Relaxed point defects in Cu4Al20TeS31 (P1)

Each is one defect in a periodic cell, named by the atoms that it adds and removes. Nearby atoms may have rearranged, and its site needn't be the most stable one. Unless it was free, the lattice is the bulk crystal's, which may come from another functional.

One S vacancy (Al20Cu4S30Te, charge +2), relaxed in r2SCAN+rVV10:
55
Lattice="0.0131 -0.0136 -10.3808 -0.0221 -10.4976 -0.0139 -10.5182 -0.0221 0.0133" pbc="T T T"
Al -7.824 -2.664 -10.354
Al -2.608 -7.813 -10.279
Cu -5.34 -5.11 -10.29
Cu -5.17 -0.133 -10.321
Cu -10.126 -5.653 -10.109
Al -3.3 -1.851 -9.859
S -9.159 -9.184 -9.089
S -3.843 -9.242 -9.065
S -9.166 -3.937 -9.098
S -1.272 -1.2 -9.064
S -6.602 -6.588 -9.045
S -1.351 -6.488 -9.005
S -3.885 -3.803 -8.995
S -6.652 -1.296 -9.006
Al -5.316 -8.001 -7.91
Al -10.483 -2.691 -7.878
Al -10.487 -7.805 -7.839
Al -5.4 -2.683 -7.831
S -6.601 -9.264 -6.585
S -1.246 -9.255 -6.57
S -3.97 -6.605 -6.595
S -1.311 -4.025 -6.627
S -9.145 -1.358 -6.557
S -9.15 -6.582 -6.549
S -6.682 -4.037 -6.536
S -4.014 -1.364 -6.512
Al -2.62 -7.948 -5.342
Al -5.399 -5.407 -5.253
Al -10.438 -5.33 -5.297
Al -2.699 -2.77 -5.333
Al -10.343 -10.453 -5.188
Al -5.349 -10.463 -5.25
Cu -7.808 -7.899 -5.197
Al -7.897 -2.673 -5.17
S -1.317 -6.627 -3.961
S -4.068 -4.002 -3.973
S -3.966 -9.147 -3.933
S -9.183 -4.046 -3.88
S -6.586 -1.318 -3.876
S -9.215 -9.138 -3.838
S -6.469 -6.632 -3.803
Te -1.146 -1.6 -3.656
Al -3.003 -5.636 -2.901
Al -7.885 -10.388 -2.562
Al -2.751 -10.435 -2.479
Al -7.77 -5.328 -2.508
S -4.043 -1.42 -1.495
S -9.176 -6.677 -1.42
S -6.572 -3.832 -1.374
S -6.484 -9.208 -1.31
S -1.343 -9.099 -1.313
S -9.179 -1.288 -1.288
S -3.908 -6.432 -1.147
Al -7.791 -7.848 -0.086
Al -10.489 -10.429 -0.031

One S vacancy (Al20Cu4S30Te, charge -2), loosely relaxed in r2SCAN+rVV10:
55
Lattice="0.0131 -0.0136 -10.3808 -0.0221 -10.4976 -0.0139 -10.5182 -0.0221 0.0133" pbc="T T T"
Al -10.502 -10.488 -10.371
Cu -5.28 -10.498 -10.351
Cu -5.283 -5.29 -10.378
Cu -0.06 -5.393 -10.331
Al -7.86 -2.705 -10.324
Al -2.672 -7.819 -10.217
S -9.26 -9.182 -9.089
S -6.667 -6.616 -9.067
S -9.163 -4.038 -9.084
S -3.921 -9.217 -8.986
S -3.898 -3.934 -9.045
S -6.642 -1.333 -9.045
S -1.287 -1.312 -9.043
S -1.302 -6.715 -8.895
Al -10.414 -2.726 -7.859
Al -5.31 -2.665 -7.914
Al -5.346 -7.924 -7.85
Al -0.282 -8.148 -7.357
S -1.297 -4.009 -6.596
S -9.05 -1.435 -6.589
S -6.61 -9.239 -6.536
S -9.281 -6.633 -6.52
S -4.078 -6.503 -6.547
S -6.571 -4.005 -6.492
S -4.01 -1.361 -6.526
Al -10.269 -10.103 -5.709
Al -2.433 -7.884 -5.548
Al -2.688 -2.742 -5.298
Al -5.312 -10.437 -5.226
Cu -7.849 -7.835 -5.162
Al -10.49 -5.368 -5.21
Al -7.863 -2.693 -5.178
Al -5.321 -5.337 -5.118
S -3.978 -9.116 -3.959
Te -1.095 -1.255 -3.985
S -9.255 -9.163 -3.893
S -1.367 -6.493 -3.873
S -9.184 -4.009 -3.874
S -3.964 -3.963 -3.874
S -6.587 -1.307 -3.867
S -6.524 -6.572 -3.774
Al -7.961 -10.4 -2.603
Al -2.773 -10.412 -2.525
Al -7.841 -5.321 -2.478
Al -2.63 -5.26 -2.449
S -9.243 -6.619 -1.355
S -6.602 -9.185 -1.349
S -1.383 -9.14 -1.255
S -3.934 -6.633 -1.294
S -6.59 -3.873 -1.336
S -1.319 -3.908 -1.272
S -9.209 -1.329 -1.289
S -3.977 -1.32 -1.321
Al -7.921 -7.886 -0.056
Al -2.69 -2.633 -0.039

One S vacancy (Al20Cu4S30Te, charge +1, atomic moments summing to 0.4 μB), loosely relaxed in r2SCAN+rVV10:
55
Lattice="0.0131 -0.0136 -10.3808 -0.0221 -10.4976 -0.0139 -10.5182 -0.0221 0.0133" pbc="T T T"
Al -7.824 -2.666 -10.354
Al -2.627 -7.802 -10.298
Cu -5.326 -5.11 -10.291
Cu -5.179 -0.131 -10.317
Cu -10.122 -5.654 -10.114
Al -3.307 -1.821 -9.826
S -3.831 -9.259 -9.064
S -9.175 -9.177 -9.081
S -9.176 -3.926 -9.101
S -6.598 -6.599 -9.046
S -1.343 -6.5 -9.018
S -3.879 -3.795 -8.999
S -6.65 -1.305 -9.003
S -1.262 -1.188 -9.042
Al -5.3 -8.006 -7.914
Al -10.48 -2.686 -7.858
Al -10.513 -7.806 -7.806
Al -5.398 -2.698 -7.827
S -3.963 -6.577 -6.666
S -6.579 -9.27 -6.58
S -9.132 -6.571 -6.576
S -1.29 -4.028 -6.614
S -9.152 -1.333 -6.552
S -1.304 -9.173 -6.499
S -6.665 -4.047 -6.532
S -3.998 -1.376 -6.528
Al -5.32 -10.48 -5.252
Al -10.404 -5.336 -5.275
Al -2.699 -2.792 -5.318
Al -10.383 -10.423 -5.194
Cu -7.82 -7.899 -5.215
Al -2.664 -7.787 -5.214
Al -5.321 -5.402 -5.239
Al -7.882 -2.665 -5.189
S -4.054 -3.978 -3.967
S -3.987 -9.182 -3.916
S -1.195 -6.571 -3.921
S -9.152 -4.017 -3.882
S -6.58 -1.323 -3.883
S -9.207 -9.145 -3.845
S -6.478 -6.622 -3.827
Te -1.143 -1.592 -3.655
Al -3.267 -5.969 -3.16
Al -7.881 -10.396 -2.573
Al -2.76 -10.449 -2.482
Al -7.761 -5.321 -2.522
S -4.035 -1.43 -1.476
S -9.159 -6.672 -1.42
S -6.57 -3.835 -1.365
S -6.497 -9.218 -1.302
S -1.348 -9.11 -1.315
S -9.178 -1.286 -1.283
S -3.896 -6.429 -1.133
Al -7.795 -7.849 -0.079
Al -10.494 -10.425 -0.027

One S vacancy (Al20Cu4S30Te, charge -1, atomic moments summing to 0.4 μB), loosely relaxed in r2SCAN+rVV10:
55
Lattice="0.0131 -0.0136 -10.3808 -0.0221 -10.4976 -0.0139 -10.5182 -0.0221 0.0133" pbc="T T T"
Al -10.516 -10.498 -10.36
Cu -5.282 -10.497 -10.34
Cu -0.061 -5.365 -10.329
Al -7.853 -2.708 -10.322
Al -2.678 -7.826 -10.223
S -9.166 -4.024 -9.069
S -3.9 -3.956 -9.057
S -1.313 -1.324 -9.07
S -9.263 -9.198 -9.043
S -3.897 -9.234 -8.98
S -6.653 -6.609 -9.041
S -6.644 -1.333 -9.036
S -1.334 -6.667 -8.898
Al -5.33 -7.947 -7.859
Al -10.427 -2.702 -7.867
Al -5.298 -2.668 -7.929
Al -0.197 -8.062 -7.485
S -6.607 -9.248 -6.552
S -9.239 -6.615 -6.552
S -1.289 -4.012 -6.602
S -9.106 -1.362 -6.581
S -4.035 -6.544 -6.533
S -6.568 -3.985 -6.495
S -3.988 -1.371 -6.529
Al -10.378 -10.102 -5.588
Al -2.477 -7.891 -5.443
Al -5.309 -10.452 -5.255
Al -2.686 -2.76 -5.297
Cu -7.855 -7.857 -5.191
Al -10.461 -5.353 -5.238
Al -7.871 -2.649 -5.194
Al -5.331 -5.347 -5.124
S -3.928 -9.138 -3.981
S -9.27 -9.126 -3.884
S -1.339 -6.527 -3.909
S -9.168 -4.011 -3.895
S -3.963 -3.987 -3.882
S -6.593 -1.277 -3.866
Te -1.099 -1.297 -3.922
S -6.534 -6.594 -3.791
Al -7.972 -10.38 -2.59
Al -2.753 -10.422 -2.482
Al -7.831 -5.329 -2.478
Al -2.644 -5.29 -2.463
S -6.617 -9.176 -1.317
S -1.356 -9.123 -1.252
S -3.943 -6.662 -1.309
S -9.249 -6.612 -1.336
S -6.587 -3.875 -1.339
S -1.324 -3.926 -1.306
S -9.208 -1.319 -1.276
S -4.001 -1.32 -1.327
Al -2.709 -2.658 -0.067
Al -7.917 -7.859 -0.03
Cu -5.296 -5.291 -0.013

One Te vacancy (Al20Cu4S31, charge +2), relaxed in r2SCAN+rVV10:
55
Lattice="0.0131 -0.0136 -10.3808 -0.0221 -10.4976 -0.0139 -10.5182 -0.0221 0.0133" pbc="T T T"
Cu -5.229 -5.3 -10.32
Al -2.655 -7.686 -10.222
S -9.266 -9.171 -9.096
S -3.855 -9.214 -9.065
S -9.106 -3.976 -9.063
S -1.334 -1.309 -9.066
S -6.648 -1.242 -9.137
S -6.618 -6.612 -8.991
S -1.412 -6.348 -8.992
S -3.877 -3.949 -8.874
Al -5.374 -2.579 -7.965
Al -5.328 -8.02 -7.872
Al -0.056 -7.681 -7.922
Al -10.391 -2.634 -7.921
S -1.215 -9.196 -6.571
S -3.959 -1.336 -6.583
S -6.589 -9.331 -6.517
S -3.983 -6.675 -6.484
S -9.161 -6.61 -6.549
S -6.561 -3.979 -6.508
S -1.105 -3.939 -6.522
S -9.117 -1.359 -6.483
Al -3.105 -3.282 -5.914
Al -9.751 -9.866 -5.646
Cu -7.994 -8.055 -5.177
Al -2.564 -7.924 -5.182
Al -10.393 -5.377 -5.179
Al -5.285 -0.057 -5.18
Al -5.402 -5.454 -5.147
Al -7.854 -2.699 -5.135
S -3.993 -4.036 -4.011
S -3.862 -9.33 -3.92
S -1.297 -6.569 -3.879
S -6.644 -6.681 -3.846
S -9.194 -3.989 -3.83
S -6.588 -1.334 -3.813
S -9.379 -9.151 -3.64
Al -7.933 -10.443 -2.528
Al -7.827 -5.338 -2.466
Al -2.632 -5.261 -2.506
Al -3.392 -10.013 -1.798
S -6.548 -9.171 -1.352
S -3.959 -6.63 -1.352
S -1.328 -3.867 -1.387
S -3.996 -1.565 -1.406
S -9.226 -6.627 -1.309
S -6.538 -3.918 -1.328
S -9.269 -1.338 -1.32
S -1.427 -9.087 -1.249
Cu -5.143 -0.03 -0.086
Al -0.067 -10.473 -0.035
Al -7.829 -7.829 -0.045
Cu -10.509 -5.227 -0.034
Al -7.855 -2.678 -0.009
Al -2.666 -2.717 -0.006

One Te vacancy (Al20Cu4S31, charge -2), relaxed in r2SCAN+rVV10:
55
Lattice="0.0131 -0.0136 -10.3808 -0.0221 -10.4976 -0.0139 -10.5182 -0.0221 0.0133" pbc="T T T"
Cu -0.006 -5.293 -10.38
Al -10.52 -10.481 -10.336
Al -2.679 -7.79 -10.26
Al -7.842 -2.689 -10.346
S -3.93 -9.202 -9.069
S -6.629 -6.606 -9.06
S -9.123 -3.993 -9.06
S -3.891 -3.879 -9.132
S -6.595 -1.299 -9.11
S -1.28 -1.344 -9.069
S -9.198 -9.212 -9.013
S -1.356 -6.543 -8.961
Al -5.339 -7.98 -7.864
Al -5.246 -2.593 -7.93
Al -10.422 -2.73 -7.812
Al -0.074 -7.882 -7.732
S -1.324 -4.077 -6.66
S -6.595 -9.277 -6.533
S -9.203 -6.647 -6.509
S -4.019 -6.573 -6.525
S -6.554 -3.929 -6.527
S -3.961 -1.349 -6.515
S -1.399 -9.276 -6.433
S -9.368 -1.351 -6.357
Al -10.509 -5.361 -5.291
Al -5.289 -10.5 -5.244
Al -2.707 -7.908 -5.216
Al -7.918 -2.622 -5.223
Al -2.274 -2.459 -5.238
Cu -7.945 -8.034 -5.123
Al -5.268 -5.237 -5.135
Al -0.617 -0.318 -4.672
S -3.822 -3.898 -3.973
S -9.403 -9.391 -3.931
S -4.014 -9.184 -3.865
S -1.354 -6.569 -3.916
S -6.567 -6.54 -3.9
S -9.226 -4.007 -3.927
S -6.596 -1.325 -3.868
Al -2.3 -10.426 -2.723
Al -8 -10.416 -2.617
Al -7.843 -5.31 -2.533
Al -2.638 -5.218 -2.523
S -3.739 -1.212 -1.487
S -6.632 -9.198 -1.364
S -9.218 -6.607 -1.354
S -6.598 -3.862 -1.384
S -1.273 -3.889 -1.378
S -3.926 -6.594 -1.349
S -9.248 -1.327 -1.279
S -1.274 -9.028 -1.17
Al -7.875 -7.856 -0.063
Al -2.65 -2.604 -0.138
Cu -5.178 -0.024 -0.099
Cu -5.293 -5.25 -0.039

One Te vacancy (Al20Cu4S31, charge +1, atomic moments summing to 0.4 μB), loosely relaxed in r2SCAN+rVV10:
55
Lattice="0.0131 -0.0136 -10.3808 -0.0221 -10.4976 -0.0139 -10.5182 -0.0221 0.0133" pbc="T T T"
Cu -5.236 -5.324 -10.373
Al -7.837 -2.702 -10.368
Al -2.644 -7.689 -10.19
S -9.255 -9.164 -9.089
S -6.623 -1.271 -9.124
S -1.338 -1.307 -9.09
S -3.851 -9.215 -9.041
S -6.6 -6.618 -8.989
S -1.403 -6.331 -8.979
S -9.124 -3.971 -9.05
S -3.886 -3.948 -8.991
Al -0.053 -7.677 -7.916
Al -10.428 -2.645 -7.901
Al -5.329 -2.604 -7.931
Al -5.323 -8.023 -7.842
S -1.192 -9.195 -6.568
S -3.95 -1.358 -6.56
S -6.594 -9.331 -6.501
S -3.981 -6.689 -6.472
S -9.176 -6.605 -6.537
S -6.621 -3.966 -6.517
S -9.114 -1.347 -6.501
S -1.103 -3.824 -6.402
Al -3.296 -3.523 -6.04
Al -9.72 -9.858 -5.655
Cu -7.994 -8.048 -5.172
Al -2.566 -7.928 -5.192
Al -10.422 -5.349 -5.187
Al -5.259 -0.091 -5.21
Al -5.338 -5.345 -5.147
Al -7.88 -2.7 -5.14
S -3.829 -9.356 -3.943
S -6.613 -6.647 -3.893
S -1.305 -6.571 -3.885
S -3.994 -4.006 -3.882
S -9.203 -3.986 -3.816
S -6.596 -1.339 -3.827
S -9.382 -9.153 -3.636
Al -7.923 -10.448 -2.544
Al -7.814 -5.344 -2.498
Al -2.66 -5.261 -2.508
Al -3.414 -9.94 -1.794
S -3.944 -6.689 -1.351
S -1.318 -3.889 -1.394
S -3.983 -1.505 -1.42
S -6.556 -9.175 -1.35
S -9.204 -6.625 -1.312
S -6.556 -3.92 -1.335
S -9.248 -1.334 -1.312
S -1.415 -9.082 -1.22
Al -2.669 -2.707 -0.055
Cu -5.143 -0.017 -0.068
Al -0.055 -10.477 -0.026
Al -7.819 -7.826 -0.037
Cu -10.495 -5.232 -0.038

One Te vacancy (Al20Cu4S31, charge -1, atomic moments summing to 0.4 μB), relaxed in r2SCAN+rVV10:
55
Lattice="0.0131 -0.0136 -10.3808 -0.0221 -10.4976 -0.0139 -10.5182 -0.0221 0.0133" pbc="T T T"
Al -10.51 -10.496 -10.358
Cu -10.51 -5.31 -10.367
Al -2.679 -7.822 -10.305
Al -7.84 -2.698 -10.323
S -3.916 -9.218 -9.08
S -6.63 -6.61 -9.057
S -3.877 -3.904 -9.113
S -6.583 -1.3 -9.097
S -1.304 -1.325 -9.086
S -9.199 -9.217 -9.032
S -1.363 -6.558 -9.007
S -9.144 -3.98 -9.025
Al -5.329 -7.985 -7.883
Al -5.23 -2.602 -7.932
Al -0.057 -7.859 -7.771
Al -10.466 -2.704 -7.822
S -1.341 -3.998 -6.573
S -6.593 -9.263 -6.526
S -9.216 -6.611 -6.529
S -4.019 -6.57 -6.527
S -6.557 -3.908 -6.522
S -3.937 -1.337 -6.495
S -1.381 -9.253 -6.448
S -9.403 -1.329 -6.334
Al -10.5 -5.343 -5.268
Al -5.301 -10.494 -5.242
Al -2.69 -7.874 -5.226
Al -7.92 -2.621 -5.2
Al -2.416 -2.489 -5.153
Cu -7.956 -7.997 -5.147
Al -5.293 -5.249 -5.143
Al -0.443 -0.226 -4.785
S -9.399 -9.326 -3.887
S -3.951 -9.216 -3.88
S -6.566 -6.556 -3.895
S -1.347 -6.559 -3.91
S -9.215 -3.998 -3.906
S -3.873 -3.906 -3.925
S -6.605 -1.312 -3.863
Al -2.343 -0.023 -2.726
Al -7.993 -10.416 -2.592
Al -7.828 -5.313 -2.519
Al -2.636 -5.229 -2.503
S -3.77 -1.27 -1.501
S -6.609 -9.197 -1.37
S -9.212 -6.608 -1.353
S -3.937 -6.61 -1.363
S -6.594 -3.868 -1.359
S -1.264 -3.889 -1.384
S -1.288 -9.107 -1.255
S -9.239 -1.345 -1.287
Al -7.863 -7.859 -0.071
Al -2.651 -2.635 -0.13
Cu -5.173 -0.039 -0.1
Cu -5.283 -5.264 -0.032

One Al vacancy (Al19Cu4S31Te, charge -3), loosely relaxed in r2SCAN+rVV10:
55
Lattice="0.0131 -0.0136 -10.3808 -0.0221 -10.4976 -0.0139 -10.5182 -0.0221 0.0133" pbc="T T T"
Cu -10.49 -5.314 -10.366
Cu -5.298 -10.502 -10.306
Al -2.692 -7.824 -10.284
Al -7.814 -2.701 -10.317
S -9.245 -9.18 -9.093
S -9.121 -3.995 -9.071
S -1.28 -1.354 -9.09
S -3.892 -9.211 -9.017
S -6.622 -6.619 -9.046
S -1.393 -6.516 -9.035
S -3.95 -3.926 -9.044
S -6.655 -1.325 -9.014
Al -5.31 -7.969 -7.846
Al -0.028 -7.747 -7.833
Al -10.463 -2.781 -7.808
Al -5.219 -2.546 -7.822
S -1.283 -3.96 -6.58
S -9.127 -1.334 -6.552
S -6.597 -9.236 -6.538
S -1.273 -9.166 -6.526
S -9.183 -6.573 -6.548
S -4.005 -6.59 -6.492
S -6.545 -3.976 -6.497
S -3.944 -1.327 -6.518
Al -0.017 -5.256 -5.36
Al -5.225 -0.034 -5.335
Cu -7.867 -7.893 -5.206
Al -2.64 -7.873 -5.208
Al -7.855 -2.663 -5.199
Al -10.439 -10.497 -5.148
Al -5.257 -5.26 -5.045
S -3.985 -9.177 -3.898
S -9.25 -9.142 -3.86
S -6.557 -6.598 -3.855
S -1.327 -6.545 -3.912
S -9.163 -4.03 -3.925
S -3.981 -3.976 -3.851
Te -1.29 -1.611 -3.899
S -6.594 -1.278 -3.882
Al -7.942 -10.407 -2.595
Al -7.808 -5.314 -2.534
Al -2.753 -5.235 -2.542
Al -2.662 -0.051 -2.517
S -9.203 -6.601 -1.353
S -6.583 -3.878 -1.352
S -6.592 -9.188 -1.331
S -1.365 -9.146 -1.265
S -3.964 -6.675 -1.339
S -1.381 -3.979 -1.292
S -9.178 -1.323 -1.276
S -3.996 -1.305 -1.266
Al -7.856 -7.842 -0.072
Al -2.718 -2.684 -0.051
Cu -5.276 -5.278 -0.029
Al -0.012 0 -0.01

One interstitial S atom (Al20Cu4S32Te, charge -2), loosely relaxed in r2SCAN+rVV10:
57
Lattice="0.0131 -0.0136 -10.3808 -0.0221 -10.4976 -0.0139 -10.5182 -0.0221 0.0133" pbc="T T T"
Cu -5.266 -5.295 -10.367
Cu -5.296 -10.473 -10.313
Al -2.713 -7.802 -10.277
Cu -10.458 -5.287 -10.349
Al -7.886 -2.681 -10.288
S -1.229 -1.438 -9.572
S -9.278 -9.152 -9.106
S -1.417 -6.456 -9.071
S -3.853 -9.245 -8.998
S -6.617 -6.628 -9.025
S -9.244 -3.889 -9.012
S -3.917 -3.924 -9.043
S -6.663 -1.31 -9.033
Al -5.296 -7.999 -7.865
Al -10.48 -7.609 -7.864
Al -5.399 -2.719 -7.922
Al -0.047 -2.551 -7.722
S -1.45 -1.107 -6.702
S -6.62 -9.228 -6.554
S -9.042 -6.486 -6.577
S -4.009 -6.57 -6.525
S -1.256 -4.239 -6.535
S -6.621 -4.115 -6.518
S -8.882 -1.398 -6.492
S -1.13 -8.774 -6.407
S -4.321 -1.54 -6.368
Al -2.479 -2.649 -5.37
Al -10.449 -0.137 -5.287
Al -5.415 -10.49 -5.231
Cu -7.862 -7.883 -5.16
Al -2.64 -7.771 -5.19
Al -10.414 -5.435 -5.203
Al -5.309 -5.331 -5.13
Al -7.774 -2.725 -5.133
S -3.956 -9.216 -3.968
S -3.912 -3.995 -3.965
S -9.268 -9.227 -3.942
S -6.513 -6.599 -3.799
S -1.32 -6.573 -3.796
S -9.14 -4.051 -3.849
S -6.561 -1.316 -3.769
Te -1.06 -1.585 -3.409
Al -7.9 -10.342 -2.612
Al -7.793 -5.331 -2.466
Al -2.742 -5.32 -2.504
Al -2.786 -10.477 -2.439
S -4.141 -1.325 -1.361
S -6.555 -9.124 -1.341
S -1.404 -9.031 -1.346
S -4.043 -6.693 -1.346
S -9.209 -6.608 -1.326
S -1.441 -4.066 -1.298
S -6.605 -3.878 -1.285
S -9.073 -1.221 -1.276
Al -0.037 -10.395 -0.162
Al -2.802 -2.683 -0.19
Al -7.854 -7.85 -0.053

One interstitial Te atom (Al20Cu4S31Te2, charge -2), loosely relaxed in r2SCAN+rVV10:
57
Lattice="0.0131 -0.0136 -10.3808 -0.0221 -10.4976 -0.0139 -10.5182 -0.0221 0.0133" pbc="T T T"
Al -2.724 -7.938 -10.305
Al -7.844 -2.754 -10.327
Cu -5.271 -0.059 -10.301
S -1.25 -1.491 -9.561
S -1.346 -6.622 -9.185
S -9.254 -9.263 -9.113
S -3.971 -4.004 -9.087
S -9.197 -3.942 -9.054
S -3.855 -9.346 -8.985
S -6.621 -6.719 -9.038
S -6.665 -1.381 -9.039
Al -5.325 -8.11 -7.873
Al -10.453 -7.713 -7.867
Al -5.416 -2.798 -7.924
Al 0.003 -2.54 -7.809
Te -1.456 -4.469 -6.725
S -1.43 -1.167 -6.671
S -6.653 -9.335 -6.568
S -8.995 -6.597 -6.586
S -4.076 -6.705 -6.495
S -6.621 -4.196 -6.516
S -8.858 -1.458 -6.494
S -1.121 -8.82 -6.391
S -4.331 -1.579 -6.397
Al -2.579 -2.642 -5.298
Al -10.446 -0.221 -5.276
Cu -7.856 -7.987 -5.154
Al -2.645 -7.85 -5.173
Al -5.417 -0.064 -5.218
Al -10.354 -5.619 -5.132
Al -5.326 -5.411 -5.104
Al -7.786 -2.814 -5.137
S -3.958 -9.318 -3.974
S -9.274 -9.309 -3.934
S -3.988 -4.068 -3.889
S -6.515 -6.708 -3.795
S -9.127 -4.149 -3.836
S -6.569 -1.401 -3.775
S -1.337 -6.692 -3.732
Te -1.048 -1.693 -3.381
Al -7.901 -10.429 -2.617
Al -7.769 -5.421 -2.465
Al -2.77 -5.405 -2.487
Al -2.762 -0.083 -2.438
S -1.405 -9.142 -1.369
S -4.146 -1.409 -1.363
S -6.55 -9.218 -1.35
S -4.056 -6.806 -1.346
S -9.195 -6.693 -1.339
S -1.46 -4.156 -1.281
S -6.574 -3.952 -1.322
S -9.075 -1.31 -1.291
Al -0.03 -10.478 -0.173
Al -2.811 -2.763 -0.19
Al -7.851 -7.945 -0.065
Cu -5.302 -5.384 -0.02
Cu -10.421 -5.317 0

One interstitial Te atom (Al20Cu4S31Te2, charge -1, atomic moments summing to 0.7 μB), loosely relaxed in r2SCAN+rVV10:
57
Lattice="0.0131 -0.0136 -10.3808 -0.0221 -10.4976 -0.0139 -10.5182 -0.0221 0.0133" pbc="T T T"
Al -2.725 -7.943 -10.332
Al -7.865 -2.767 -10.34
Cu -5.265 -0.064 -10.319
S -1.297 -1.405 -9.361
S -1.344 -6.602 -9.238
S -9.23 -9.246 -9.102
S -3.969 -4.02 -9.085
S -6.672 -1.386 -9.074
S -3.862 -9.336 -9.005
S -6.617 -6.704 -9.042
S -9.213 -3.942 -9.044
Al -5.442 -2.816 -7.952
Al -5.326 -8.101 -7.882
Al -10.44 -7.673 -7.905
Al -10.498 -2.578 -7.741
Te -1.479 -4.476 -6.738
S -6.642 -9.332 -6.564
S -8.996 -6.595 -6.584
S -1.124 -8.843 -6.478
S -4.061 -6.715 -6.491
S -6.628 -4.2 -6.518
S -8.828 -1.423 -6.532
S -4.334 -1.581 -6.445
S -1.423 -1.209 -6.449
Al -2.739 -2.783 -5.28
Al -10.333 -0.11 -5.328
Cu -7.872 -7.997 -5.161
Al -2.616 -7.867 -5.184
Al -5.404 -0.067 -5.223
Al -10.341 -5.594 -5.139
Al -5.354 -5.456 -5.114
Al -7.78 -2.803 -5.148
S -3.905 -9.356 -3.987
S -9.295 -9.281 -3.886
S -4.056 -4.092 -3.853
S -6.523 -6.745 -3.788
S -9.108 -4.144 -3.847
S -6.577 -1.394 -3.778
S -1.32 -6.675 -3.746
Te -1.056 -1.794 -3.495
Al -7.924 -10.452 -2.589
Al -7.759 -5.43 -2.469
Al -2.73 -5.373 -2.479
Al -2.731 -0.122 -2.446
S -6.562 -9.232 -1.353
S -1.389 -9.187 -1.365
S -4.027 -6.771 -1.363
S -9.197 -6.686 -1.346
S -1.412 -4.033 -1.31
S -6.579 -3.944 -1.332
S -4.11 -1.424 -1.349
S -9.159 -1.335 -1.292
Al -0.029 -10.474 -0.101
Al -7.842 -7.931 -0.071
Al -2.793 -2.725 -0.108
Cu -5.308 -5.38 -0.034
Cu -10.441 -5.277 -0.04

One interstitial Al atom (Al21Cu4S31Te, charge +3), loosely relaxed in r2SCAN+rVV10:
57
Lattice="0.0131 -0.0136 -10.3808 -0.0221 -10.4976 -0.0139 -10.5182 -0.0221 0.0133" pbc="T T T"
Al -7.964 -7.787 -10.363
Cu -5.358 -5.238 -10.374
Al -7.837 -2.709 -10.313
Cu -5.216 -0.094 -10.315
Al -2.64 -7.914 -10.219
S -9.239 -9.219 -9.072
S -9.15 -4.033 -9.085
S -1.339 -1.342 -9.117
S -3.92 -9.266 -9.043
S -6.646 -6.597 -9.045
S -1.423 -6.503 -9.044
S -3.916 -4.011 -9.039
S -6.674 -1.301 -9.022
Al -5.298 -2.662 -7.974
Al -5.345 -8.003 -7.908
Al -0.046 -7.763 -7.871
Al -10.469 -2.728 -7.918
S -6.622 -9.267 -6.571
S -1.331 -9.223 -6.588
S -9.189 -6.582 -6.583
S -3.999 -6.626 -6.551
S -6.595 -4.007 -6.568
S -1.327 -4.037 -6.639
S -3.96 -1.358 -6.583
S -9.158 -1.348 -6.602
Al -10.377 -10.417 -5.275
Cu -7.921 -7.972 -5.251
Al -2.591 -7.856 -5.295
Al -10.488 -5.353 -5.304
Al -5.289 -5.299 -5.256
Al -2.709 -2.778 -5.344
Al -7.904 -2.689 -5.253
Al -5.369 -0.089 -5.337
S -3.994 -9.226 -3.898
S -6.629 -6.551 -3.887
S -1.333 -6.582 -3.914
S -9.203 -4.029 -3.938
S -4.023 -3.994 -3.922
S -6.604 -1.355 -3.896
S -9.284 -9.126 -3.848
Te -1.14 -1.518 -3.752
Al -7.998 -10.477 -2.674
Al -5.357 -7.851 -2.57
Al -2.625 -5.226 -2.586
Al -7.949 -5.228 -2.419
Al -2.716 -0.081 -2.347
S -9.271 -6.675 -1.407
S -6.582 -3.859 -1.379
S -6.613 -9.215 -1.307
S -1.367 -9.134 -1.302
S -3.976 -6.605 -1.313
S -1.361 -3.981 -1.313
S -4.08 -1.439 -1.335
S -9.173 -1.312 -1.275
Al -2.733 -2.718 -0.056
Al -0.036 -10.495 -0.023
Cu -10.502 -5.343 -0.016

S in place of one Cu atom (Al20Cu3S32Te, charge +3), loosely relaxed in r2SCAN+rVV10:
56
Lattice="0.0131 -0.0136 -10.3808 -0.0221 -10.4976 -0.0139 -10.5182 -0.0221 0.0133" pbc="T T T"
S -5.334 -10.386 -10.377
Al -2.574 -7.667 -10.366
Al -7.905 -7.782 -10.325
Al -2.659 -2.745 -10.272
S -9.214 -9.203 -9.055
S -1.31 -1.303 -9.066
S -3.668 -9.062 -8.976
S -6.575 -6.584 -9.042
S -1.361 -6.434 -8.991
S -9.177 -4.068 -9.02
S -3.958 -4.015 -9.037
S -6.834 -1.52 -8.958
Al -5.327 -2.757 -7.852
Al -5.277 -7.902 -7.818
Al -0.013 -7.754 -7.82
Al -10.448 -2.698 -7.838
S -6.571 -9.29 -6.647
S -9.161 -6.569 -6.553
S -1.305 -4.001 -6.59
S -3.977 -1.375 -6.596
S -1.298 -9.176 -6.522
S -3.957 -6.539 -6.507
S -6.613 -4.062 -6.483
S -9.151 -1.335 -6.514
Al -5.312 -10.501 -5.315
Cu -7.83 -7.94 -5.274
Al -10.459 -5.345 -5.257
Al -2.733 -2.774 -5.315
Al -10.376 -10.384 -5.193
Al -2.623 -7.841 -5.212
Al -7.883 -2.704 -5.18
Al -5.347 -5.38 -5.098
S -4.041 -9.135 -3.935
S -1.315 -6.538 -3.884
S -9.2 -4.016 -3.871
S -4.019 -3.969 -3.883
S -6.539 -1.346 -3.891
S -9.188 -9.127 -3.821
S -6.55 -6.687 -3.815
Te -1.205 -1.488 -3.676
Al -7.928 -0.033 -2.642
Al -2.755 -10.304 -2.498
Al -7.813 -5.351 -2.548
Al -2.682 -5.257 -2.516
S -6.542 -9.148 -1.395
S -9.211 -6.656 -1.367
S -3.972 -6.665 -1.4
S -6.568 -3.905 -1.4
S -1.304 -9.084 -1.294
S -1.396 -3.892 -1.3
S -9.181 -1.333 -1.272
S -4.125 -1.177 -1.205
Cu -5.282 -5.299 -0.084
Al -10.527 -10.489 -0.008
Cu -10.511 -5.302 -0.026
Al -7.927 -2.848 -0.019
